Relaxed point defects in InWO4 (P-1)

Each is one defect in a periodic cell, named by the atoms that it adds and removes. Nearby atoms may have rearranged, and its site needn't be the most stable one. Unless it was free, the lattice is the bulk crystal's, which may come from another functional.

One O vacancy (In16O63W16), relaxed in r2SCAN:
95
Lattice="10.0569 0.1615 -5.285 -9.9681 11.2628 5.087 -10.4487 16.7986 15.2379" pbc="T T T"
O 6.398 2.226 -3.293
W 4.926 5.006 -1.283
O 1.305 9.417 -0.732
O 1.259 3.7 -0.616
O 1.282 6.455 -0.515
O 1.255 0.709 -0.383
O 3.721 5.019 0.257
O 3.742 7.763 0.375
O -1.106 2.055 0.611
W 4.968 6.507 0.938
W 0.071 6.478 1.006
In 2.433 9.468 1.154
In -2.515 9.431 1.254
In -2.571 3.797 1.351
O 1.263 7.804 1.83
O -3.671 7.769 1.912
O 1.003 10.835 2.011
O 0.905 5.097 2.094
O -3.935 10.781 2.078
O -4.014 5.076 2.187
O -1.031 11.934 2.727
O -1.077 6.27 2.837
O 3.519 9.299 2.936
O -1.375 9.255 3.011
In -2.473 13.282 3.569
In -2.539 7.57 3.677
W -5.083 10.552 3.897
W -0.181 10.571 3.852
O 1.044 9.321 4.391
O -3.813 15.011 4.354
O -3.857 9.295 4.456
O 1.046 12.072 4.506
O -3.833 12.032 4.59
O -3.891 6.325 4.694
O -6.284 10.569 5.425
O -1.393 10.604 5.358
O -6.279 13.296 5.547
O -1.379 13.342 5.467
W -0.148 12.1 6.045
W -5.039 12.054 6.12
W -9.996 11.939 6.179
In -2.716 15.061 6.244
In -2.757 9.347 6.357
In -7.595 15.019 6.376
O -3.852 13.384 6.933
O 1.031 13.419 6.857
O -4.147 16.388 7.096
O -4.197 10.671 7.186
O -6.184 11.845 7.933
O -6.111 17.574 7.866
O -1.566 14.89 8.01
O -6.415 14.863 8.141
O -11.38 14.809 8.187
In -7.908 13.128 8.416
In -2.742 13.202 8.712
In -7.583 18.869 8.691
W -0.384 16.201 8.819
W -5.278 16.169 8.93
W -10.213 16.154 9.013
O -4.017 14.937 9.496
O -8.992 14.9 9.554
O -4.022 17.673 9.638
O -8.961 17.63 9.701
O -6.46 21.895 10.362
O -11.421 16.173 10.536
O -6.481 16.199 10.453
O -6.579 13.206 10.629
O -6.489 18.94 10.587
O -11.386 18.899 10.666
W -5.251 17.699 11.143
W -10.162 17.649 11.228
In -7.85 14.896 11.394
In -7.818 20.65 11.375
O -13.858 18.928 12.125
O -8.967 18.961 12.052
O -9.278 21.969 12.205
O -9.329 16.238 12.295
O -6.381 23.185 12.876
O -6.395 17.48 12.979
O -11.249 23.151 12.964
O -11.287 17.454 13.085
O -11.595 20.439 13.222
O -6.715 20.473 13.15
In -7.805 24.514 13.713
In -7.854 18.785 13.823
In -12.754 18.79 13.919
W -10.403 21.761 14.043
W -15.329 21.749 14.115
O -14.083 20.496 14.676
O -14.081 23.22 14.807
O -11.581 27.485 15.454
O -11.619 21.794 15.562
O -11.605 24.536 15.689
W -15.334 23.271 16.303
O -16.733 26.039 18.303
